Relaxed point defects in TaNb3Co2Si4 (Pmm2)

Each is one defect in a periodic cell, named by the atoms that it adds and removes. Nearby atoms may have rearranged, and its site needn't be the most stable one. Unless it was free, the lattice is the bulk crystal's, which may come from another functional.

One Ta vacancy (Co12Nb18Si24Ta5, net moment 4.6 μB), relaxed in r2SCAN:
59
Lattice="3.5895 5.0154 7.7629 7.179 0 15.5259 10.7686 0 0" pbc="T T T"
Si 8.977 1.178 3.825
Si 12.539 1.18 3.833
Si 5.372 1.192 3.909
Co 3.571 2.508 3.882
Co 10.759 2.486 3.856
Nb 5.363 2.528 6.222
Nb 8.968 2.505 6.197
Nb 12.566 2.475 6.186
Si 7.171 1.326 7.757
Si 10.744 1.33 7.764
Si 14.354 1.33 7.758
Si 7.179 3.714 7.765
Si 10.882 3.741 7.768
Si 14.232 3.752 7.826
Co 5.329 5.015 7.832
Co 9.018 5.015 7.772
Nb 12.54 2.448 9.342
Nb 5.368 2.498 9.318
Nb 8.963 2.524 9.33
Ta 7.211 5.015 10.079
Ta 10.695 5.015 10.092
Co 14.364 5.015 10.109
Si 8.958 1.189 11.648
Co 7.16 2.507 11.645
Co 10.761 2.508 11.64
Co 14.349 2.528 11.619
Si 12.567 3.836 11.588
Si 16.129 3.834 11.596
Si 12.554 1.188 11.667
Si 16.142 1.185 11.667
Si 8.961 3.822 11.672
Nb 7.15 5.015 13.201
Nb 10.787 5.015 13.201
Nb 14.344 5.015 13.216
Nb 16.155 2.539 13.949
Nb 8.952 2.486 13.985
Nb 12.558 2.51 13.96
Si 10.768 1.3 15.528
Si 14.471 1.273 15.531
Si 10.76 3.689 15.52
Si 14.334 3.684 15.527
Si 17.944 3.684 15.521
Co 12.555 5.015 15.544
Si 17.822 1.262 15.589
Co 8.961 5.015 15.556
Co 16.136 5.015 15.554
Nb 8.957 2.516 17.081
Nb 12.553 2.491 17.093
Nb 16.13 2.566 17.105
Ta 10.742 5.015 17.831
Ta 14.35 5.015 17.841
Ta 17.945 5.015 17.831
Co 14.351 2.506 19.403
Si 12.547 3.826 19.411
Si 16.144 3.826 19.43
Si 19.731 3.83 19.429
Nb 10.779 5.015 20.996
Nb 14.343 5.015 20.97
Nb 17.916 5.015 20.957

One Nb vacancy (Co12Nb17Si24Ta6, net moment 5.4 μB), relaxed in r2SCAN:
59
Lattice="3.5895 5.0154 7.7629 7.179 0 15.5259 10.7686 0 0" pbc="T T T"
Co 1.804 0.001 0.041
Co 5.402 0.001 0.039
Ta 7.188 0.004 2.314
Ta 10.796 0.001 2.324
Si 5.279 1.23 3.892
Si 8.981 1.209 3.886
Co 10.833 2.508 3.909
Si 1.922 1.24 3.95
Nb 7.189 0.011 5.443
Nb 10.79 0.005 5.436
Nb 5.441 2.508 6.215
Nb 8.964 2.508 6.201
Co 12.551 2.508 6.239
Si 3.59 1.328 7.715
Si 10.794 1.326 7.738
Si 3.59 3.687 7.715
Si 10.794 3.689 7.738
Co 12.579 0.027 7.77
Si 7.193 1.317 7.767
Si 7.193 3.698 7.767
Co 12.579 4.988 7.77
Nb 5.367 2.508 9.329
Nb 9.001 2.508 9.329
Nb 12.583 2.508 9.342
Ta 7.178 0.023 10.083
Ta 7.178 4.992 10.083
Si 9.005 1.183 11.644
Si 12.577 1.175 11.649
Co 7.193 2.508 11.639
Co 10.795 2.508 11.621
Co 14.366 2.508 11.65
Si 9.005 3.833 11.644
Si 12.577 3.84 11.649
Si 16.155 1.179 11.652
Si 16.155 3.836 11.652
Nb 7.208 0.062 13.225
Nb 7.208 4.953 13.225
Nb 8.991 2.508 13.961
Nb 12.575 2.508 13.961
Nb 16.167 2.508 13.967
Si 10.781 1.32 15.544
Si 14.376 1.317 15.528
Si 10.781 3.695 15.544
Si 14.376 3.698 15.528
Si 17.962 1.322 15.56
Si 17.962 3.693 15.56
Co 8.983 5.014 15.567
Co 12.581 5.014 15.565
Nb 8.984 2.508 17.129
Nb 12.595 2.508 17.086
Nb 16.16 2.508 17.097
Ta 14.367 5.012 17.84
Ta 17.976 5.014 17.85
Co 14.319 2.508 19.383
Si 12.458 3.785 19.417
Si 16.16 3.806 19.412
Si 9.101 3.775 19.476
Nb 14.368 5.004 20.968
Nb 17.969 5.01 20.962

One Co vacancy (Co11Nb18Si24Ta6, net moment 2.4 μB), relaxed in r2SCAN:
59
Lattice="3.5895 5.0154 7.7629 7.179 0 15.5259 10.7686 0 0" pbc="T T T"
Co 1.793 0.002 0.028
Ta 3.588 0.008 2.322
Ta 7.182 0 2.323
Si 5.385 1.21 3.883
Si 9.092 1.226 3.883
Si 12.446 1.226 3.878
Nb 3.586 0.003 5.433
Nb 7.182 0.01 5.435
Nb 5.39 2.508 6.201
Nb 8.95 2.508 6.212
Nb 12.581 2.508 6.207
Si 3.59 1.321 7.744
Si 10.768 1.323 7.75
Si 3.59 3.694 7.744
Si 10.768 3.692 7.75
Co 8.977 0.003 7.781
Co 12.563 0.001 7.786
Si 7.179 1.319 7.767
Si 7.179 3.697 7.767
Co 8.977 5.013 7.781
Co 12.563 5.015 7.786
Nb 5.384 2.508 9.331
Nb 8.982 2.508 9.337
Nb 12.553 2.508 9.338
Ta 10.771 0 10.086
Ta 14.355 0.043 10.062
Ta 14.355 4.973 10.062
Si 5.397 1.183 11.645
Si 8.974 1.179 11.646
Co 7.182 2.508 11.621
Co 10.766 2.508 11.638
Co 14.358 2.508 11.631
Si 5.397 3.833 11.645
Si 8.974 3.836 11.646
Si 12.551 1.183 11.65
Si 12.551 3.833 11.65
Nb 14.361 0.039 13.219
Nb 14.361 4.977 13.219
Nb 8.966 2.508 13.958
Nb 12.561 2.508 13.964
Nb 16.165 2.508 13.957
Si 10.769 1.319 15.521
Si 14.358 1.322 15.542
Si 17.948 1.321 15.535
Si 10.769 3.696 15.521
Si 14.358 3.693 15.542
Si 17.948 3.695 15.535
Co 8.972 5.013 15.554
Nb 8.991 2.508 17.081
Nb 12.558 2.508 17.091
Nb 16.141 2.508 17.085
Ta 10.767 5.008 17.848
Co 10.717 2.508 19.392
Co 14.409 2.508 19.387
Si 12.564 3.805 19.409
Si 16.271 3.789 19.409
Si 19.625 3.789 19.404
Nb 10.765 5.012 20.959
Nb 14.361 5.006 20.961

One Si vacancy (Co12Nb18Si23Ta6, net moment 3.9 μB), relaxed in r2SCAN:
59
Lattice="3.5895 5.0154 7.7629 7.179 0 15.5259 10.7686 0 0" pbc="T T T"
Co 1.794 0.001 0.032
Ta 7.181 0.013 2.327
Si 12.563 1.147 3.885
Si 5.32 1.229 3.88
Si 9.039 1.229 3.883
Nb 7.179 0.009 5.427
Nb 5.384 2.51 6.203
Nb 8.976 2.513 6.206
Nb 12.56 2.528 6.152
Si 3.583 1.323 7.747
Co 12.565 0.002 7.78
Si 7.178 1.314 7.756
Si 10.777 1.326 7.755
Si 3.59 3.688 7.759
Si 7.173 3.687 7.763
Si 10.773 3.696 7.771
Co 8.969 5.013 7.782
Co 12.569 5.011 7.759
Nb 5.381 2.487 9.344
Nb 8.975 2.505 9.328
Nb 12.566 2.504 9.339
Ta 7.174 5 10.072
Ta 14.361 4.997 10.071
Si 5.385 1.043 11.646
Si 8.979 1.185 11.642
Co 7.166 2.488 11.628
Co 10.769 2.509 11.626
Co 14.371 2.488 11.627
Si 5.384 3.798 11.646
Si 8.967 3.829 11.641
Si 12.57 3.829 11.648
Si 12.559 1.185 11.65
Nb 7.178 4.999 13.207
Nb 14.361 5.001 13.208
Nb 16.155 2.485 13.948
Nb 8.971 2.503 13.953
Nb 12.563 2.505 13.963
Si 7.185 1.322 15.533
Si 10.762 1.325 15.528
Si 14.358 1.314 15.527
Si 7.178 3.686 15.523
Si 10.765 3.696 15.513
Si 14.364 3.688 15.522
Co 8.968 5.009 15.591
Co 12.569 5.014 15.553
Nb 8.975 2.517 17.135
Nb 12.56 2.512 17.086
Nb 16.153 2.51 17.089
Ta 10.792 5.008 17.828
Ta 14.359 5.001 17.841
Ta 17.921 5.011 17.827
Co 14.358 2.502 19.391
Co 10.615 2.615 19.381
Co 18.101 2.614 19.381
Si 12.538 3.814 19.409
Si 16.179 3.814 19.41
Nb 10.791 5.012 20.981
Nb 14.358 5.002 20.966
Nb 17.929 5.008 20.981
